Relaxed structures: I-42m Zr3GeO8(001) on Pmc21 ScAlN2(010) [wurtzite (10-10)]

2 cells of Zr3GeO8(001) on 3 of ScAlN2(010), with [010] along [001]; the film is strained by −0.5% and −1.5% in the plane and +0.9% along its normal. The learned potential PET-MAD placed the film on the substrate, for up to three pairs of terminations. DFT then relaxed up to 6 Å on each side of the interface, with the rest of the substrate held and the rest of the film rigid, and the same atoms of each slab alone.

The interface (24 Al, 8 Ge, 48 N, 64 O, 24 Sc and 24 Zr atoms), relaxed in r2SCAN+rVV10:
192
Lattice="0 4.9339 0 -9.9652 0 0 0 0 57.6" pbc="T T F"
N -6.65 2.862 7.015
N -3.328 2.862 7.015
N -0.006 2.862 7.015
Sc -6.649 4.903 6.99
Sc -3.328 4.903 6.99
Sc -0.006 4.903 6.99
Al -8.311 2.433 7.852
Al -4.989 2.433 7.852
Al -1.668 2.433 7.852
N -8.311 0.511 7.997
N -4.989 0.511 7.997
N -1.667 0.511 7.997
N -8.31 2.97 9.666
N -4.988 2.97 9.666
N -1.666 2.97 9.666
Al -8.309 4.844 9.786
Al -4.988 4.844 9.786
Al -1.666 4.844 9.786
N -6.648 0.309 10.691
N -3.326 0.309 10.691
N -0.005 0.309 10.691
Sc -6.647 2.473 10.738
Sc -3.325 2.473 10.738
Sc -0.004 2.473 10.738
Sc -6.644 0.003 12.807
Sc -3.322 0.003 12.807
Sc 0 0.003 12.807
N -6.644 2.775 12.855
N -3.322 2.775 12.855
N 0 2.775 12.855
Al -8.304 2.375 13.782
Al -4.983 2.375 13.782
Al -1.661 2.375 13.782
N -8.304 0.497 13.901
N -4.983 0.497 13.901
N -1.661 0.497 13.901
N -8.304 2.964 15.554
N -4.983 2.964 15.554
N -1.661 2.964 15.554
Al -8.304 4.842 15.672
Al -4.983 4.842 15.672
Al -1.661 4.842 15.672
N -6.644 0.308 16.6
N -3.322 0.308 16.6
N 0 0.308 16.6
Sc -6.644 2.47 16.648
Sc -3.322 2.47 16.648
Sc 0 2.47 16.648
Sc -6.644 0.003 18.723
Sc -3.322 0.003 18.723
Sc 0 0.003 18.723
N -6.644 2.775 18.771
N -3.322 2.775 18.771
N 0 2.775 18.771
Al -8.304 2.375 19.698
Al -4.983 2.375 19.698
Al -1.661 2.375 19.698
N -8.304 0.497 19.817
N -4.983 0.497 19.817
N -1.661 0.497 19.817
N -8.304 2.964 21.469
N -4.983 2.964 21.469
N -1.661 2.964 21.469
Al -8.304 4.842 21.588
Al -4.983 4.842 21.588
Al -1.661 4.842 21.588
N -6.644 0.308 22.515
N -3.322 0.308 22.515
N 0 0.308 22.515
Sc -6.644 2.47 22.563
Sc -3.322 2.47 22.563
Sc 0 2.47 22.563
Sc -3.323 0.004 24.614
Sc -9.909 4.929 24.637
Sc -6.661 0.014 24.656
N -9.914 2.767 24.678
N -6.658 2.788 24.683
N -3.32 2.78 24.651
Al -1.646 2.353 25.533
N -1.623 0.473 25.647
Al -4.985 2.401 25.581
N -4.994 0.526 25.693
Al -8.277 2.376 25.66
N -8.293 0.493 25.844
N -1.671 2.923 27.274
N -4.981 3.042 27.329
Al -1.705 4.804 27.415
N -8.262 2.949 27.456
Al -4.914 4.923 27.485
Al -8.279 4.84 27.634
N -3.261 0.422 28.278
Sc -3.325 2.478 28.417
Sc -0.053 2.52 28.394
Sc -6.529 2.563 28.534
N -0.112 0.078 28.562
N -6.567 0.398 28.556
O -4.89 1.973 30.145
O -2.286 3.419 30.142
O -7.155 3.447 30.343
O -0.038 2.013 30.381
Zr -1.043 0.131 30.583
Zr -6.068 0.27 30.739
Zr -8.567 2.726 31.537
Zr -3.551 2.664 31.497
O -7.444 1.046 31.982
O -2.431 1.021 31.966
O -4.664 4.336 31.982
O -9.687 4.401 31.973
O -4.853 1.768 33.016
O -2.306 3.586 33.035
O -9.752 1.828 33.111
O -7.308 3.617 33.082
Zr -3.549 0.224 33.812
Zr -8.551 0.245 33.867
Ge -6.051 2.7 33.916
Ge -1.074 2.703 33.929
O -2.078 1.544 34.79
O -7.067 1.557 34.795
O -5.032 3.841 34.782
O -0.067 3.863 34.798
O -9.505 1.222 35.589
O -4.523 1.224 35.56
O -7.584 4.184 35.583
O -2.595 4.169 35.561
Zr -6.051 0.232 36.513
Zr -1.069 0.232 36.513
Zr -8.542 2.7 36.532
Zr -3.559 2.7 36.532
O -7.03 1.725 37.483
O -2.048 1.725 37.483
O -5.072 3.674 37.483
O -0.089 3.674 37.483
O -9.601 1.289 38.214
O -4.618 1.289 38.214
O -7.484 4.11 38.213
O -2.501 4.11 38.213
Ge -8.542 0.232 39.16
Ge -3.56 0.232 39.16
Zr -6.051 2.699 39.158
Zr -1.068 2.699 39.158
O -7.481 1.291 40.104
O -2.499 1.291 40.104
O -9.602 4.106 40.104
O -4.619 4.106 40.104
O -5.076 1.729 40.834
O -0.093 1.729 40.834
O -7.024 3.668 40.837
O -2.041 3.668 40.837
Zr -6.051 0.233 41.804
Zr -1.068 0.233 41.804
Zr -8.543 2.699 41.785
Zr -3.56 2.699 41.785
O -7.563 1.207 42.756
O -2.581 1.207 42.756
O -9.521 4.192 42.756
O -4.539 4.192 42.756
O -4.993 1.643 43.485
O -0.01 1.643 43.485
O -7.11 3.756 43.487
O -2.127 3.756 43.487
Zr -8.542 0.232 44.43
Zr -3.56 0.232 44.43
Ge -6.051 2.699 44.433
Ge -1.068 2.699 44.433
O -7.111 1.639 45.377
O -2.128 1.639 45.377
O -4.99 3.758 45.377
O -0.008 3.758 45.377
O -9.51 1.201 46.136
O -4.527 1.201 46.136
O -7.574 4.198 46.134
O -2.591 4.198 46.134
Zr -6.051 0.233 47.059
Zr -1.069 0.233 47.059
Zr -8.543 2.7 47.095
Zr -3.561 2.7 47.095
O -7.011 1.738 47.982
O -2.029 1.738 47.982
O -5.093 3.661 47.982
O -0.111 3.661 47.982
O -9.604 1.309 48.91
O -4.622 1.309 48.91
O -7.482 4.091 48.91
O -2.499 4.091 48.91
Zr -6.052 2.7 49.657
Zr -1.07 2.7 49.657
Ge -8.543 0.233 49.883
Ge -3.56 0.233 49.883
O -7.378 1.379 50.606
O -2.395 1.379 50.606
O -9.71 4.024 50.604
O -4.728 4.024 50.604

The strained slab of I-42m Zr3GeO8(001) alone (8 Ge, 64 O and 24 Zr atoms), relaxed in r2SCAN+rVV10:
96
Lattice="0 4.9339 0 -9.9652 0 0 0 0 33.6" pbc="T T F"
O -9.875 1.558 6.645
O -4.892 1.558 6.645
O -7.19 3.841 6.645
O -2.208 3.841 6.645
Zr -6.041 0.232 7.616
Zr -1.059 0.232 7.616
Zr -8.533 2.7 7.599
Zr -3.55 2.7 7.599
O -7.537 1.226 8.515
O -2.554 1.226 8.515
O -9.528 4.173 8.516
O -4.546 4.173 8.516
O -9.957 1.631 9.339
O -4.975 1.631 9.339
O -7.108 3.769 9.339
O -2.125 3.769 9.339
Zr -8.533 0.233 10.237
Zr -3.55 0.233 10.237
Ge -6.042 2.7 10.255
Ge -1.059 2.7 10.255
O -7.11 1.632 11.176
O -2.127 1.632 11.176
O -9.956 3.767 11.177
O -4.974 3.767 11.177
O -9.512 1.207 11.929
O -4.529 1.207 11.929
O -7.554 4.191 11.927
O -2.572 4.191 11.927
Zr -6.043 0.233 12.872
Zr -1.061 0.233 12.872
Zr -8.534 2.701 12.891
Zr -3.552 2.701 12.891
O -7.022 1.726 13.842
O -2.04 1.726 13.842
O -5.064 3.675 13.842
O -0.082 3.675 13.842
O -9.593 1.29 14.573
O -4.611 1.29 14.573
O -7.476 4.111 14.572
O -2.493 4.111 14.572
Ge -8.534 0.233 15.519
Ge -3.552 0.233 15.519
Zr -6.043 2.7 15.517
Zr -1.06 2.7 15.517
O -7.474 1.292 16.463
O -2.491 1.292 16.463
O -9.594 4.107 16.463
O -4.611 4.107 16.463
O -5.068 1.73 17.193
O -0.086 1.73 17.193
O -7.016 3.669 17.196
O -2.033 3.669 17.196
Zr -8.535 2.7 18.144
Zr -3.552 2.7 18.144
Zr -6.043 0.234 18.163
Zr -1.06 0.234 18.163
O -7.555 1.208 19.115
O -2.573 1.208 19.115
O -9.514 4.193 19.114
O -4.531 4.193 19.114
O -4.985 1.645 19.844
O -0.002 1.645 19.844
O -7.102 3.757 19.846
O -2.119 3.757 19.846
Zr -8.534 0.233 20.789
Zr -3.552 0.233 20.789
Ge -6.043 2.7 20.792
Ge -1.06 2.7 20.792
O -7.103 1.64 21.735
O -2.12 1.64 21.735
O -4.982 3.759 21.736
O 0 3.759 21.736
O -9.502 1.202 22.495
O -4.519 1.202 22.495
O -7.566 4.199 22.493
O -2.583 4.199 22.493
Zr -6.044 0.234 23.418
Zr -1.061 0.234 23.418
Zr -8.535 2.701 23.454
Zr -3.553 2.701 23.454
O -7.004 1.74 24.341
O -2.021 1.74 24.341
O -5.085 3.662 24.341
O -0.103 3.662 24.341
O -9.597 1.31 25.269
O -4.614 1.31 25.269
O -7.474 4.092 25.269
O -2.492 4.092 25.269
Zr -6.045 2.702 26.016
Zr -1.062 2.702 26.016
Ge -8.535 0.234 26.242
Ge -3.553 0.234 26.242
O -7.37 1.38 26.965
O -2.387 1.38 26.965
O -9.702 4.025 26.963
O -4.72 4.025 26.963

The interface (24 Al, 8 Ge, 48 N, 64 O, 24 Sc and 24 Zr atoms), relaxed in r2SCAN+rVV10:
192
Lattice="0 4.9339 0 -9.9652 0 0 0 0 57.6" pbc="T T F"
N -6.65 2.862 7.11
N -3.328 2.862 7.11
N -0.006 2.862 7.11
Sc -6.649 4.903 7.084
Sc -3.328 4.903 7.084
Sc -0.006 4.903 7.084
Al -8.311 2.433 7.947
Al -4.989 2.433 7.947
Al -1.668 2.433 7.947
N -8.311 0.511 8.091
N -4.989 0.511 8.091
N -1.667 0.511 8.091
N -8.31 2.97 9.761
N -4.988 2.97 9.761
N -1.666 2.97 9.761
Al -8.309 4.844 9.881
Al -4.988 4.844 9.881
Al -1.666 4.844 9.881
N -6.648 0.309 10.786
N -3.326 0.309 10.786
N -0.005 0.309 10.786
Sc -6.647 2.473 10.833
Sc -3.325 2.473 10.833
Sc -0.004 2.473 10.833
Sc -6.644 0.003 12.902
Sc -3.322 0.003 12.902
Sc 0 0.003 12.902
N -6.644 2.775 12.95
N -3.322 2.775 12.95
N 0 2.775 12.95
Al -8.304 2.375 13.877
Al -4.983 2.375 13.877
Al -1.661 2.375 13.877
N -8.304 0.497 13.996
N -4.983 0.497 13.996
N -1.661 0.497 13.996
N -8.304 2.964 15.649
N -4.983 2.964 15.649
N -1.661 2.964 15.649
Al -8.304 4.842 15.767
Al -4.983 4.842 15.767
Al -1.661 4.842 15.767
N -6.644 0.308 16.695
N -3.322 0.308 16.695
N 0 0.308 16.695
Sc -6.644 2.47 16.742
Sc -3.322 2.47 16.742
Sc 0 2.47 16.742
Sc -6.644 0.003 18.818
Sc -3.322 0.003 18.818
Sc 0 0.003 18.818
N -6.644 2.775 18.866
N -3.322 2.775 18.866
N 0 2.775 18.866
Al -8.304 2.375 19.793
Al -4.983 2.375 19.793
Al -1.661 2.375 19.793
N -8.304 0.497 19.912
N -4.983 0.497 19.912
N -1.661 0.497 19.912
N -8.304 2.964 21.564
N -4.983 2.964 21.564
N -1.661 2.964 21.564
Al -8.304 4.842 21.683
Al -4.983 4.842 21.683
Al -1.661 4.842 21.683
N -6.644 0.308 22.61
N -3.322 0.308 22.61
N 0 0.308 22.61
Sc -6.644 2.47 22.658
Sc -3.322 2.47 22.658
Sc 0 2.47 22.658
Sc -3.301 0.005 24.714
N -3.3 2.778 24.741
Sc -6.69 4.932 24.743
Sc -9.91 0.018 24.754
N -9.914 2.793 24.769
N -6.682 2.77 24.768
Al -4.985 2.351 25.608
N -5.011 0.472 25.743
Al -1.623 2.404 25.652
N -1.61 0.531 25.771
Al -8.307 2.385 25.764
N -8.293 0.504 25.987
N -4.957 2.926 27.334
N -1.612 3.053 27.39
N -8.336 2.97 27.55
Al -4.909 4.807 27.524
Al -1.698 4.925 27.567
Al -8.322 4.858 27.787
N -3.339 0.424 28.309
Sc -3.294 2.459 28.427
Sc -6.56 2.672 28.501
Sc -0.102 2.564 28.62
N -0.101 0.422 28.729
N -6.471 4.901 28.757
O -1.833 1.989 30.189
O -4.346 3.417 30.155
O -9.271 3.557 30.317
O -6.892 1.887 30.373
Zr -5.665 0.168 30.859
Zr -0.582 0.264 30.952
Ge -3.118 2.707 31.24
Ge -8.107 2.724 31.312
O -4.1 1.36 31.85
O -2.08 3.981 31.914
O -9.111 1.446 31.985
O -7.055 3.945 32.019
O -1.642 1.35 32.737
O -4.541 3.989 32.696
O -6.568 1.27 32.804
O -9.573 4.095 32.779
Zr -3.139 0.241 33.602
Zr -8.094 0.252 33.699
Zr -5.622 2.714 33.799
Zr -0.646 2.721 33.808
O -4.08 1.719 34.648
O -9.072 1.739 34.676
O -7.144 3.696 34.693
O -2.17 3.722 34.664
O -6.674 1.318 35.442
O -1.669 1.342 35.436
O -9.553 4.117 35.436
O -4.586 4.107 35.419
Ge -5.62 0.25 36.365
Ge -0.638 0.25 36.365
Zr -8.112 2.717 36.363
Zr -3.129 2.717 36.363
O -9.542 1.309 37.309
O -4.56 1.309 37.309
O -6.68 4.124 37.309
O -1.697 4.124 37.309
O -7.137 1.747 38.038
O -2.154 1.747 38.038
O -9.085 3.686 38.042
O -4.102 3.686 38.042
Zr -8.111 0.251 39.009
Zr -3.129 0.251 39.009
Zr -5.621 2.717 38.99
Zr -0.638 2.717 38.99
O -9.624 1.225 39.961
O -4.641 1.225 39.961
O -6.6 4.21 39.96
O -1.617 4.21 39.96
O -7.053 1.661 40.69
O -2.071 1.661 40.69
O -9.171 3.774 40.692
O -4.188 3.774 40.692
Zr -5.62 0.25 41.635
Zr -0.638 0.25 41.635
Ge -8.112 2.717 41.638
Ge -3.129 2.717 41.638
O -9.171 1.657 42.581
O -4.189 1.657 42.581
O -7.051 3.776 42.582
O -2.068 3.776 42.582
O -6.593 1.219 43.315
O -1.611 1.219 43.315
O -9.628 4.214 43.311
O -4.646 4.214 43.311
Zr -8.112 0.25 44.263
Zr -3.129 0.25 44.263
Zr -5.62 2.718 44.282
Zr -0.638 2.718 44.282
O -9.091 1.743 45.233
O -4.108 1.743 45.233
O -7.133 3.692 45.233
O -2.15 3.692 45.233
O -6.691 1.318 45.979
O -1.708 1.318 45.979
O -9.533 4.119 45.977
O -4.55 4.119 45.977
Ge -5.621 0.251 46.899
Ge -0.639 0.251 46.899
Zr -8.113 2.718 46.92
Zr -3.13 2.718 46.92
O -9.541 1.322 47.817
O -4.559 1.322 47.817
O -6.683 4.116 47.818
O -1.701 4.116 47.818
O -7.117 1.727 48.638
O -2.134 1.727 48.638
O -9.108 3.715 48.638
O -4.126 3.715 48.638
Zr -5.622 2.723 49.536
Zr -0.64 2.723 49.536
Zr -8.115 0.255 49.556
Zr -3.132 0.255 49.556
O -9.448 1.407 50.519
O -4.465 1.407 50.519
O -6.779 4.042 50.518
O -1.796 4.042 50.518

The strained slab of I-42m Zr3GeO8(001) alone (8 Ge, 64 O and 24 Zr atoms), relaxed in r2SCAN+rVV10:
96
Lattice="0 4.9339 0 -9.9652 0 0 0 0 33.6" pbc="T T F"
O -6.815 1.515 6.642
O -1.832 1.515 6.642
O -9.157 3.798 6.642
O -4.174 3.799 6.642
Ge -7.989 2.657 7.351
Ge -3.006 2.657 7.351
Zr -5.502 0.192 7.583
Zr -0.519 0.192 7.583
O -9.031 1.563 8.323
O -4.048 1.563 8.323
O -6.93 3.723 8.338
O -1.947 3.723 8.338
O -6.461 1.155 9.28
O -1.478 1.155 9.28
O -9.542 4.168 9.258
O -4.559 4.168 9.258
Zr -8.066 0.283 10.137
Zr -3.083 0.283 10.137
Zr -5.607 2.736 10.196
Zr -0.624 2.736 10.196
O -9.065 1.744 11.102
O -4.082 1.744 11.102
O -7.13 3.7 11.104
O -2.147 3.7 11.104
O -6.671 1.33 11.885
O -1.688 1.33 11.885
O -9.546 4.116 11.886
O -4.564 4.116 11.886
Ge -5.616 0.258 12.81
Ge -0.633 0.258 12.81
Zr -8.107 2.724 12.807
Zr -3.124 2.724 12.807
O -9.538 1.317 13.754
O -4.555 1.317 13.754
O -6.675 4.131 13.754
O -1.693 4.131 13.754
O -7.132 1.754 14.483
O -2.15 1.754 14.483
O -9.08 3.693 14.487
O -4.098 3.693 14.487
Zr -5.616 2.724 15.435
Zr -0.634 2.724 15.435
Zr -8.107 0.259 15.454
Zr -3.124 0.259 15.454
O -9.62 1.232 16.405
O -4.637 1.232 16.405
O -6.595 4.217 16.405
O -1.613 4.217 16.405
O -7.049 1.669 17.135
O -2.066 1.669 17.135
O -9.166 3.781 17.137
O -4.183 3.781 17.137
Zr -5.616 0.258 18.08
Zr -0.633 0.258 18.08
Ge -8.107 2.724 18.082
Ge -3.125 2.724 18.082
O -9.167 1.664 19.026
O -4.184 1.664 19.026
O -7.046 3.783 19.026
O -2.064 3.783 19.026
O -6.589 1.226 19.76
O -1.606 1.226 19.76
O -9.624 4.221 19.756
O -4.641 4.221 19.756
Zr -8.107 0.257 20.707
Zr -3.125 0.257 20.707
Zr -5.616 2.725 20.727
Zr -0.633 2.725 20.727
O -9.086 1.75 21.678
O -4.104 1.75 21.678
O -7.128 3.699 21.678
O -2.146 3.699 21.678
O -6.686 1.325 22.424
O -1.704 1.325 22.424
O -9.528 4.126 22.422
O -4.546 4.126 22.422
Ge -5.617 0.258 23.344
Ge -0.634 0.258 23.344
Zr -8.108 2.725 23.365
Zr -3.126 2.725 23.365
O -9.537 1.33 24.262
O -4.554 1.33 24.262
O -6.679 4.123 24.263
O -1.696 4.123 24.263
O -7.112 1.734 25.083
O -2.13 1.734 25.083
O -9.104 3.723 25.083
O -4.121 3.723 25.083
Zr -8.111 0.263 26.001
Zr -3.128 0.263 26.001
Zr -5.618 2.73 25.981
Zr -0.635 2.73 25.981
O -9.443 1.414 26.964
O -4.461 1.414 26.964
O -6.774 4.049 26.963
O -1.791 4.049 26.963
